Relaxed structures: KNb0.5Sb0.5O3/SrSnO3 on KNbO3(001)

Each layer is strained to the substrate's lattice, and an alloy is one ordered cell. In a superlattice, the layers' middles were held while the interfaces relaxed.

A superlattice of the two layers (K11Nb6O72Sb5Sn13Sr13), relaxed in r2SCAN:
120
Lattice="5.652 0 0 0 5.652 0 0.0001 0 48.4081" pbc="T T T"
Nb 5.626 0.016 0.001
O 0.069 0.004 1.971
K 2.83 0.008 1.991
O 2.769 2.831 2.026
K 5.645 2.838 1.992
O 4.248 1.414 3.949
Sb 0.003 0.005 3.979
O 1.413 1.412 3.991
Nb 2.818 2.831 3.964
O 1.411 4.247 3.991
O 4.246 4.248 3.95
K 2.829 0.002 5.959
O 5.644 0.003 5.962
O 2.836 2.828 5.963
K 5.649 2.828 5.959
Nb 0 0 7.941
O 1.413 1.413 7.941
O 4.239 1.413 7.941
Sb 2.826 2.826 7.941
O 1.413 4.239 7.941
O 4.239 4.239 7.941
O 0 0 9.926
K 2.826 0 9.926
K 0 2.826 9.926
O 2.826 2.826 9.927
Sb 0 0 11.912
O 1.413 1.413 11.912
O 4.239 1.413 11.912
Nb 2.826 2.826 11.912
O 1.413 4.239 11.912
O 4.239 4.239 11.912
O 0 0 13.897
K 2.826 0 13.897
K 0 2.826 13.897
O 2.826 2.826 13.897
Nb 0.003 0.002 15.871
O 1.407 1.413 15.867
O 4.238 1.413 15.888
Sb 2.823 2.828 15.878
O 1.407 4.242 15.868
O 4.238 4.242 15.888
K 2.82 0.008 17.842
O 0.032 0.002 17.871
K 0.001 2.83 17.86
O 2.783 2.828 17.853
Sb 5.644 0.009 19.845
O 4.22 1.407 19.802
O 4.206 4.268 19.801
O 1.432 1.385 19.933
Nb 2.842 2.843 19.857
O 1.423 4.265 19.924
O 2.939 2.814 21.78
O 5.462 5.639 21.791
Sr 2.828 0.067 21.893
K 0.005 2.852 21.876
O 1.268 1.557 23.739
O 1.675 4.466 23.706
Sn 2.825 2.814 23.897
Sn 0.03 5.627 23.887
O 4.045 1.187 24.026
O 4.429 4.049 24.116
O 0.301 0.045 25.936
Sr 5.645 2.686 25.912
O 2.531 2.872 25.938
Sr 2.849 5.528 25.901
O 4.011 1.179 27.722
O 4.484 3.998 27.728
Sn 2.837 2.826 27.976
Sn 0 5.649 27.974
O 1.191 1.637 28.222
O 1.647 4.464 28.223
Sr 2.8 0.151 30.008
O 3.171 2.76 30.02
Sr 0.031 2.976 30.006
O 5.312 5.588 30.018
O 1.193 1.632 31.79
O 1.633 4.458 31.79
Sn 0 0 32.057
Sn 2.826 2.826 32.057
O 4.019 1.194 32.324
O 4.459 4.02 32.324
O 0.347 0.065 34.101
Sr 5.623 2.675 34.101
O 2.479 2.891 34.101
Sr 2.855 5.501 34.101
O 4.019 1.194 35.878
O 4.459 4.02 35.878
Sn 0 0 36.145
Sn 2.826 2.826 36.145
O 1.193 1.632 36.412
O 1.633 4.458 36.412
Sr 2.797 0.151 38.189
O 3.173 2.761 38.189
Sr 0.029 2.977 38.189
O 5.305 5.587 38.189
O 1.189 1.634 39.978
O 1.637 4.459 39.977
Sn 2.83 2.824 40.228
Sn 5.648 5.65 40.227
O 4.014 1.187 40.496
O 4.463 4.013 40.496
O 0.319 0.051 42.272
Sr 5.629 2.674 42.279
O 2.507 2.88 42.275
Sr 2.847 5.499 42.278
O 3.987 1.146 44.122
O 4.489 3.977 44.127
Sn 2.812 2.809 44.317
Sn 0.01 5.637 44.313
O 1.148 1.658 44.533
O 1.668 4.485 44.541
Sr 2.832 0.06 46.391
O 3.069 2.786 46.351
Sr 5.641 2.885 46.392
O 5.442 5.632 46.379
O 1.399 1.384 48.186
O 1.381 4.269 48.18
O 4.289 1.417 48.397
Sn 2.821 2.841 48.4
O 4.252 4.291 48.391
